Relaxed surfaces of MgPt3Al4 (R-3m)

Miller indices refer to the conventional cell with roughly a = 4.3 Å, c = 25.7 Å. A slab's termination, or an adsorbate's site, needn't be the most stable one. Unless it was free, the lattice is the bulk crystal's, which may come from another functional.

A (0001) slab (4 Al, 1 Mg and 3 Pt atoms), relaxed in r2SCAN with the first 4 atoms held:
8
Lattice="4.2622 0 0 -2.1311 3.6911 0 0 0 21.1903" pbc="T T F"
Al 0 0 6.328
Pt 0 2.461 6.783
Al 2.131 1.23 7.561
Al 0 2.461 9.25
Pt 2.131 1.23 10.009
Mg 0 0 11.028
Pt 0 2.461 11.935
Al 2.131 1.23 12.667

A (0001) slab (4 Al, 1 Mg and 3 Pt atoms), relaxed in r2SCAN with the first 4 atoms held:
8
Lattice="4.2622 0 0 -2.1311 3.6911 0 0 0 21.1903" pbc="T T F"
Al 2.131 1.23 5.99
Pt 0 2.461 6.728
Mg 0 0 7.639
Pt 2.131 1.23 8.626
Al 0 2.461 9.364
Al 2.131 1.23 11.11
Pt 0 2.461 11.862
Al 0 0 12.308

A (0001) slab with CO added as an adsorbate (12 Al, 1 C, 3 Mg, 1 O and 9 Pt atoms), relaxed in r2SCAN with the first 12 atoms held:
26
Lattice="0 7.3823 0 -6.3933 3.6911 0 0 0 21.1903" pbc="T T F"
Al -2.131 1.23 5.99
Al -4.262 4.922 5.99
Al 0 4.922 5.99
Pt -4.262 2.461 6.728
Pt 0 2.461 6.728
Pt -2.131 6.152 6.728
Mg 0 0 7.639
Mg -2.131 3.691 7.639
Mg -4.262 7.382 7.639
Pt -2.131 1.23 8.626
Pt -4.262 4.922 8.626
Pt 0 4.922 8.626
Al -4.262 2.461 9.369
Al -2.131 6.152 9.369
Al 0 2.461 9.497
Al -2.1 1.25 11.094
Al -4.292 4.942 11.094
Al -6.392 8.579 11.094
Pt -4.261 2.463 11.845
Pt -2.13 6.154 11.845
Pt -6.393 6.154 12.188
Al -2.195 3.731 12.337
Al -4.196 7.422 12.337
Al -6.393 11.001 12.337
C -6.393 6.151 14.118
O -6.392 6.15 15.267

A (0001) slab with CO added as an adsorbate (12 Al, 1 C, 3 Mg, 1 O and 9 Pt atoms), relaxed in r2SCAN with the first 12 atoms held:
26
Lattice="0 7.3823 0 -6.3933 3.6911 0 0 0 21.1903" pbc="T T F"
Al 0 0 6.328
Al -2.131 3.691 6.328
Al -4.262 7.382 6.328
Pt -4.262 2.461 6.783
Pt 0 2.461 6.783
Pt -2.131 6.152 6.783
Al -2.131 1.23 7.561
Al -4.262 4.922 7.561
Al 0 4.922 7.561
Al -4.262 2.461 9.25
Al 0 2.461 9.25
Al -2.131 6.152 9.25
Pt -2.128 1.252 10.008
Pt -4.279 4.908 10.008
Pt -6.388 8.61 10.052
Mg -4.192 7.342 11.038
Mg -2.127 3.794 11.073
Mg -0.086 7.328 11.071
Pt -4.26 2.478 11.896
Pt -0.013 2.45 11.896
Pt -2.179 6.181 12.372
Al -2.156 1.351 12.682
Al -4.377 4.884 12.681
Al -6.156 8.476 12.785
C -1.208 5.617 14.069
O -1.41 5.729 15.217

A (0001) slab with CO added as an adsorbate (12 Al, 1 C, 3 Mg, 1 O and 9 Pt atoms), relaxed in r2SCAN with the first 12 atoms held:
26
Lattice="0 7.3823 0 -6.3933 3.6911 0 0 0 21.1903" pbc="T T F"
Al 0 0 6.328
Al -2.131 3.691 6.328
Al -4.262 7.382 6.328
Pt -4.262 2.461 6.783
Pt 0 2.461 6.783
Pt -2.131 6.152 6.783
Al -2.131 1.23 7.561
Al -4.262 4.922 7.561
Al 0 4.922 7.561
Al -4.262 2.461 9.25
Al 0 2.461 9.25
Al -2.131 6.152 9.25
Pt -2.128 1.231 10.045
Pt -4.27 4.922 10.041
Pt -0.003 4.925 10.003
Mg -0.016 0.011 11.006
Mg -2.147 3.699 10.996
Mg -4.233 7.378 11.013
Pt -4.204 2.44 11.935
Pt -6.385 6.313 11.887
Pt -2.182 6.108 11.994
Al -6.374 8.754 12.657
Al -4.224 4.786 12.847
Al -2.217 8.499 12.856
C -0.279 1.52 13.499
O -5.689 4.77 14.156

A (0001) slab (12 Al, 3 Mg and 9 Pt atoms), relaxed in r2SCAN with the first 12 atoms held:
24
Lattice="0 7.3823 0 -6.3933 3.6911 0 0 0 21.1903" pbc="T T F"
Al 0 0 6.328
Al -2.131 3.691 6.328
Al -4.262 7.382 6.328
Pt -4.262 2.461 6.783
Pt 0 2.461 6.783
Pt -2.131 6.152 6.783
Al -2.131 1.23 7.561
Al -4.262 4.922 7.561
Al 0 4.922 7.561
Al -4.262 2.461 9.25
Al 0 2.461 9.25
Al -2.131 6.152 9.25
Pt -2.131 1.23 10.005
Pt -4.262 4.921 10.005
Pt 0 4.922 10.005
Mg -6.392 3.691 11.035
Mg -2.13 3.692 11.037
Mg -4.261 7.382 11.038
Pt -4.261 2.461 11.969
Pt -6.392 6.151 11.969
Pt -2.13 6.152 11.971
Al -2.13 1.231 12.696
Al -4.26 4.922 12.695
Al -6.391 8.612 12.695
